Relaxed crystal structures

CsEuZnO3 (Cmcm), relaxed in r2SCAN:
{"group": "Cmcm", "cell": {"a": 3.621, "b": 13.174, "c": 9.45}, "sites": [["Cs", "4c", 0, 0.2684, 0.25], ["Eu", "4a", 0, 0, 0], ["Zn", "4c", 0, 0.5429, 0.25], ["O", "4c", 0, 0.9654, 0.25], ["O", "8f", 0, 0.3982, 0.5647]]}

BaEu2ZnO5 (Immm), relaxed in r2SCAN:
{"group": "Immm", "cell": {"a": 3.763, "b": 5.877, "c": 11.779}, "sites": [["Ba", "2c", 0.5, 0.5, 0], ["Zn", "2a", 0, 0, 0], ["Eu", "4j", 0.5, 0, 0.2032], ["O", "8l", 0, 0.2447, 0.1481], ["O", "2b", 0.5, 0, 0]]}

Eu2ZnTiO6 (R3), relaxed in r2SCAN:
{"group": "R3", "cell": {"a": 5.533, "c": 13.631}, "sites": [["Zn", "3a", 0, 0, 0], ["Ti", "3a", 0, 0, 0.4957], ["Eu", "3a", 0, 0, 0.2656], ["Eu", "3a", 0, 0, 0.7654], ["O", "9b", 0.4085, 0.9966, 0.2303], ["O", "9b", 0.6091, 0.0259, 0.7337]]}

EuZnIO6 (P312), relaxed in r2SCAN:
{"group": "P312", "cell": {"a": 5.205, "c": 4.961}, "sites": [["Eu", "1a", 0, 0, 0], ["Zn", "1d", "1/3", "2/3", 0.5], ["I", "1f", "2/3", "1/3", 0.5], ["O", "6l", 0.377, 0.0291, 0.284]]}

EuZnGaO4 (R3m), relaxed in r2SCAN:
{"group": "R3m", "cell": {"a": 3.536, "c": 24.618}, "sites": [["Eu", "3a", 0, 0, 0], ["Ga", "3a", 0, 0, 0.2135], ["Zn", "3a", 0, 0, 0.7881], ["O", "3a", 0, 0, 0.1366], ["O", "3a", 0, 0, 0.2891], ["O", "3a", 0, 0, 0.7089], ["O", "3a", 0, 0, 0.8789]]}

NaEuZnO3 (P63mc), relaxed in r2SCAN:
{"group": "P6_3mc", "cell": {"a": 3.431, "c": 16.072}, "sites": [["Eu", "2a", 0, 0, 0], ["Zn", "2b", "1/3", "2/3", 0.1905], ["Na", "2b", "1/3", "2/3", 0.8282], ["O", "2b", "1/3", "2/3", 0.07], ["O", "2a", 0, 0, 0.23], ["O", "2b", "1/3", "2/3", 0.4242]]}

LiEuZn3O5 (R3m), relaxed in r2SCAN:
{"group": "R3m", "cell": {"a": 3.37, "c": 38.224}, "sites": [["Eu", "3a", 0, 0, 0], ["Zn", "3a", 0, 0, 0.4146], ["Zn", "3a", 0, 0, 0.1456], ["Zn", "3a", 0, 0, 0.543], ["Li", "3a", 0, 0, 0.2699], ["O", "3a", 0, 0, 0.3619], ["O", "3a", 0, 0, 0.0926], ["O", "3a", 0, 0, 0.4902], ["O", "3a", 0, 0, 0.2219], ["O", "3a", 0, 0, 0.6319]]}

Eu2ZnO2Cl4 (P-4m2), relaxed in r2SCAN:
{"group": "P-4m2", "cell": {"a": 3.823, "c": 13.005}, "sites": [["O", "1a", 0, 0, 0], ["O", "1b", 0.5, 0.5, 0], ["Eu", "2g", 0, 0.5, 0.0952], ["Cl", "2g", 0, 0.5, 0.7946], ["Cl", "2g", 0, 0.5, 0.4024], ["Zn", "1d", 0, 0, 0.5]]}

EuZnAlO4 (R3m), relaxed in r2SCAN:
{"group": "R3m", "cell": {"a": 3.47, "c": 24.682}, "sites": [["Eu", "3a", 0, 0, 0], ["Al", "3a", 0, 0, 0.2156], ["Zn", "3a", 0, 0, 0.7899], ["O", "3a", 0, 0, 0.1417], ["O", "3a", 0, 0, 0.2881], ["O", "3a", 0, 0, 0.711], ["O", "3a", 0, 0, 0.882]]}

NaEuZn3O5 (R3m), relaxed in r2SCAN:
{"group": "R3m", "cell": {"a": 3.352, "c": 39.703}, "sites": [["Eu", "3a", 0, 0, 0], ["Zn", "3a", 0, 0, 0.412], ["Zn", "3a", 0, 0, 0.1422], ["Zn", "3a", 0, 0, 0.5393], ["Na", "3a", 0, 0, 0.263], ["O", "3a", 0, 0, 0.3627], ["O", "3a", 0, 0, 0.0926], ["O", "3a", 0, 0, 0.4895], ["O", "3a", 0, 0, 0.8893], ["O", "3a", 0, 0, 0.635]]}

Na2Eu2ZnO5 (P3m1), relaxed in r2SCAN:
{"group": "P3m1", "cell": {"a": 3.454, "c": 13.543}, "sites": [["Eu", "1a", 0, 0, 0], ["O", "1b", "1/3", "2/3", 0.0833], ["Zn", "1b", "1/3", "2/3", 0.2265], ["O", "1c", "2/3", "1/3", 0.2744], ["Na", "1a", 0, 0, 0.3894], ["O", "1b", "1/3", "2/3", 0.5043], ["Eu", "1c", "2/3", "1/3", 0.5925], ["O", "1a", 0, 0, 0.6808], ["Na", "1b", "1/3", "2/3", 0.796], ["O", "1c", "2/3", "1/3", 0.9113]]}
